Relaxed structures: I4/mmm In(101) on Fd-3m YNi2(111)

7 cells of In(101) on 3 of YNi2(111), with [12-1] along [1-21]; the film is strained by −0.6% and −1.2% in the plane and +1.7% along its normal. The learned potential PET-MAD placed the film on the substrate, for up to three pairs of terminations. DFT then relaxed up to 6 Å on each side of the interface, with the rest of the substrate held and the rest of the film rigid, and the same atoms of each slab alone.

The interface (In35Ni36Y18), relaxed in r2SCAN+rVV10:
89
Lattice="0 8.6969 0 -7.5317 -4.3484 0 0 0 38.4" pbc="T T F"
Y -7.519 -1.449 7.007
Y -5.008 2.9 7.007
Y -2.498 7.248 7.007
Ni -5.019 -1.453 8.523
Ni -6.278 0.724 8.523
Ni -3.768 0.721 8.523
Ni -1.257 0.725 8.523
Ni -7.53 2.896 8.523
Ni -2.509 2.896 8.523
Ni -6.279 5.069 8.523
Ni -3.767 5.073 8.523
Ni -1.257 5.069 8.523
Y -7.53 -1.451 10.05
Y -5.02 2.898 10.05
Y -2.509 7.246 10.05
Ni -5.021 -2.899 10.546
Ni -2.51 1.449 10.546
Ni 0 5.798 10.546
Y -5.022 -0.002 11.056
Y -2.511 4.346 11.056
Y -0.001 8.695 11.056
Ni -6.276 -2.174 12.582
Ni -3.766 -2.174 12.582
Ni -2.511 0 12.582
Ni -6.276 2.174 12.582
Ni -3.766 2.174 12.582
Ni -1.255 2.174 12.582
Ni -5.021 4.348 12.582
Ni 0 4.348 12.582
Ni -1.255 6.523 12.582
Y -5.001 0.002 14.123
Y -2.495 4.351 14.117
Y -0.013 8.684 14.117
Ni -7.519 -1.455 14.598
Ni -5.016 2.898 14.596
Ni -2.502 7.251 14.625
Y -7.49 1.431 15.219
Y -2.501 1.492 15.233
Y -5.05 5.774 15.172
Ni -7.511 -2.908 16.64
Ni -6.275 -0.729 16.647
Ni -3.768 -0.721 16.598
Ni -5.03 1.448 16.64
Ni -6.265 3.629 16.637
Ni -3.759 3.616 16.634
Ni -1.242 3.605 16.634
Ni -2.49 5.777 16.599
Ni -1.241 7.969 16.628
Y -4.61 6.02 18.336
Y -2.535 0.943 18.444
Y -0.421 6.003 18.445
Ni -5.37 0.218 18.714
Ni -2.482 3.929 18.681
Ni -7.263 4.472 18.668
In -7.506 -1.458 18.909
In -4.978 2.911 18.896
In -4.26 -0.752 20.841
In -1.175 -0.643 20.836
In -2.688 5.298 20.88
In -6.07 5.119 20.957
In -6.267 1.391 21.213
In -2.067 2.483 21.216
In -7.211 -0.973 23.045
In -4.534 3.13 23.006
In -3.297 0.412 23.408
In -4.37 6.108 23.422
In -1.083 6.076 23.375
In -0.088 0.366 23.509
In -6.098 -2.614 26.002
In -5.022 0.492 26.002
In -1.795 1.113 26.002
In -7.174 2.976 26.002
In -3.947 3.598 26.002
In -0.719 4.219 26.002
In -2.87 6.704 26.002
In -4.68 -1.396 28.685
In -1.452 -0.775 28.685
In -6.832 1.089 28.685
In -3.604 1.71 28.685
In -0.376 2.332 28.685
In -5.756 4.195 28.685
In -2.528 4.816 28.685
In -6.488 -0.784 31.417
In -3.26 -0.163 31.417
In -0.032 0.459 31.417
In -5.412 2.322 31.417
In -2.184 2.943 31.417
In -4.336 5.428 31.417
In -1.108 6.049 31.417

The strained slab of I4/mmm In(101) alone (In35), relaxed in r2SCAN+rVV10:
35
Lattice="0 8.6969 0 -7.5317 -4.3484 0 0 0 24" pbc="T T F"
In -4.385 -1.036 6.643
In -1.157 -0.414 6.643
In -6.537 1.449 6.643
In -3.309 2.07 6.643
In -0.081 2.692 6.643
In -5.461 4.555 6.643
In -2.233 5.176 6.643
In -7.358 -3.636 9.321
In -6.282 -0.53 9.321
In -3.055 0.091 9.321
In -5.207 2.576 9.321
In -1.979 3.198 9.321
In -4.13 5.682 9.321
In -0.903 6.304 9.321
In -5.975 -2.45 11.98
In -4.899 0.656 11.98
In -1.672 1.277 11.98
In -7.051 3.141 11.98
In -3.823 3.762 11.98
In -0.596 4.383 11.98
In -2.748 6.868 11.98
In -4.557 -1.231 14.663
In -1.329 -0.61 14.663
In -6.709 1.254 14.663
In -3.481 1.875 14.663
In -0.253 2.496 14.663
In -5.633 4.36 14.663
In -2.405 4.981 14.663
In -7.441 -3.725 17.396
In -6.365 -0.619 17.396
In -3.137 0.002 17.396
In -5.289 2.487 17.396
In -2.061 3.108 17.396
In -4.213 5.593 17.396
In -0.985 6.214 17.396

The interface (In35Ni36Y18), relaxed in r2SCAN+rVV10:
89
Lattice="0 8.6969 0 -7.5317 -4.3484 0 0 0 38.4" pbc="T T F"
Ni -7.527 -4.346 7.062
Y -7.527 -1.455 7.146
Ni -5.017 0.003 7.062
Y -5.016 2.894 7.146
Ni -2.506 4.351 7.062
Y -2.506 7.242 7.146
Ni -6.26 -3.615 8.89
Ni -5.021 -1.471 8.889
Ni -6.295 0.733 8.889
Ni -3.749 0.734 8.89
Ni -1.274 0.733 8.889
Ni -2.51 2.877 8.889
Ni -3.785 5.082 8.889
Ni -1.238 5.082 8.89
Ni 0.001 7.226 8.889
Y -5.021 2.896 10.344
Y 0 2.897 10.344
Y -2.511 7.245 10.344
Ni -5.021 -2.899 10.921
Ni -2.511 1.449 10.921
Ni 0 5.797 10.921
Y -5.021 -0.003 11.386
Y -2.511 4.345 11.386
Y 0 8.694 11.386
Ni -6.276 -2.174 12.936
Ni -3.766 -2.174 12.936
Ni -2.511 0 12.936
Ni -6.276 2.174 12.936
Ni -3.766 2.174 12.936
Ni -1.255 2.174 12.936
Ni -5.021 4.348 12.936
Ni 0 4.348 12.936
Ni -1.255 6.523 12.936
Y -4.998 -0.004 14.434
Y -0.011 0.005 14.483
Y -2.518 4.343 14.482
Ni -5.015 2.915 14.986
Ni -0.008 2.894 14.98
Ni -2.485 7.238 14.954
Y -5.048 5.76 15.53
Y -0.003 5.8 15.467
Y -2.484 1.492 15.579
Ni -6.261 -0.713 16.942
Ni -3.763 -0.73 16.85
Ni -5.016 1.433 16.938
Ni -7.508 -2.866 17.029
Ni -6.238 3.591 17.035
Ni -3.805 3.594 17.043
Ni -1.209 3.616 17.029
Ni -2.497 5.835 16.969
Ni -1.286 7.936 16.989
Y -7.291 1.35 18.577
Y -4.859 -2.434 18.666
Y -2.9 1.043 18.752
In -0.006 -0.001 19.235
In -2.503 4.36 19.215
In -0.153 2.796 19.508
In -5.007 3.102 19.718
In -2.273 7.065 20.409
In -5.315 0.029 20.777
In -2.216 2.39 21.829
In -5.496 -3.071 21.85
In -7.348 1.952 22.019
In -2.592 5.291 22.96
In -3.631 -0.295 23.177
In -0.525 0.27 23.238
In -4.806 2.952 23.22
In -7.2 -0.873 23.269
In -5.221 -1.546 25.803
In -1.993 -0.924 25.803
In -7.373 0.939 25.803
In -4.145 1.56 25.803
In -0.917 2.182 25.803
In -6.297 4.045 25.803
In -3.069 4.667 25.803
In -7.031 -0.948 28.485
In -3.803 -0.327 28.485
In -0.575 0.294 28.485
In -5.955 2.158 28.485
In -2.727 2.779 28.485
In -4.879 5.264 28.485
In -1.651 5.885 28.485
In -6.687 -2.821 31.218
In -5.611 0.285 31.218
In -2.383 0.906 31.218
In -4.535 3.391 31.218
In -1.307 4.012 31.218
In -3.459 6.497 31.218
In -0.231 7.118 31.218

The interface (In35Ni36Y18), relaxed in r2SCAN+rVV10:
89
Lattice="0 8.6969 0 -7.5317 -4.3484 0 0 0 38.4" pbc="T T F"
Ni -5.024 -1.443 7.257
Ni -6.272 0.719 7.256
Ni -3.775 0.717 7.258
Ni -1.251 0.718 7.256
Ni -2.513 2.905 7.257
Ni -6.285 5.066 7.258
Ni -3.761 5.067 7.256
Ni -1.264 5.066 7.258
Ni -0.003 7.254 7.257
Y -5.022 2.897 8.319
Y -0.001 2.897 8.319
Y -2.511 7.245 8.319
Ni -2.511 1.448 9.198
Ni -5.022 5.796 9.198
Ni -0.001 5.796 9.198
Y -5.022 -0.002 9.644
Y -2.511 4.347 9.644
Y -0.001 8.695 9.644
Ni -6.289 -2.168 11.179
Ni -3.756 -2.168 11.178
Ni -2.511 -0.014 11.179
Ni -6.267 2.18 11.178
Ni -3.778 2.181 11.179
Ni -1.246 2.18 11.178
Ni -5.022 4.334 11.179
Ni -0.001 4.334 11.179
Ni -1.268 6.529 11.179
Y -5.015 -0.005 12.708
Y -2.502 4.357 12.714
Y 0 8.682 12.711
Ni -7.531 -1.453 13.185
Ni -5.02 2.897 13.185
Ni -2.512 7.241 13.191
Y -2.509 1.49 13.825
Y -5.054 5.775 13.834
Y -7.5 1.426 13.87
Ni -3.794 -0.71 15.177
Ni -2.507 5.766 15.198
Ni -1.228 7.982 15.18
Ni -7.509 -2.855 15.271
Ni -6.316 -0.734 15.262
Ni -5.036 1.492 15.263
Ni -6.23 3.622 15.268
Ni -3.792 3.579 15.275
Ni -1.229 3.584 15.273
Y -4.476 -2.572 17.026
Y -2.511 0.821 17.006
Y -0.601 6.159 17.079
Ni -7.268 -4.192 17.185
Ni -5.291 0.159 17.165
Ni -2.513 4.03 17.201
Y -7.517 -1.426 17.915
Y -5.043 2.901 17.935
In -4.341 -0.328 19.493
In -0.683 -0.251 19.531
In -2.59 5.117 19.512
In -2.482 2.147 19.862
In -5.541 -3.182 20.036
In -7.122 1.284 20.121
In -4.853 2.917 21.486
In -0.159 2.997 21.49
Y -2.396 7.141 21.836
In -5.097 -0.13 22.442
In -7.477 -4.165 22.67
In -2.614 1.487 23.145
In -7.269 1.604 23.252
In -4.932 5.676 23.326
In -2.29 4.351 23.44
In -5.18 -1.758 25.988
In -3.028 0.727 25.988
In -6.256 1.348 25.988
In -0.876 3.212 25.988
In -4.104 3.833 25.988
In -7.332 4.454 25.988
In -1.952 6.318 25.988
In -6.945 -2.377 28.671
In -1.565 -0.513 28.671
In -4.793 0.108 28.671
In -2.641 2.593 28.671
In -5.869 3.214 28.671
In -0.489 5.078 28.671
In -3.717 5.699 28.671
In -3.343 -1.126 31.404
In -6.571 -0.505 31.404
In -1.191 1.359 31.404
In -4.419 1.98 31.404
In -2.267 4.465 31.404
In -5.495 5.086 31.404
In -0.115 6.949 31.404
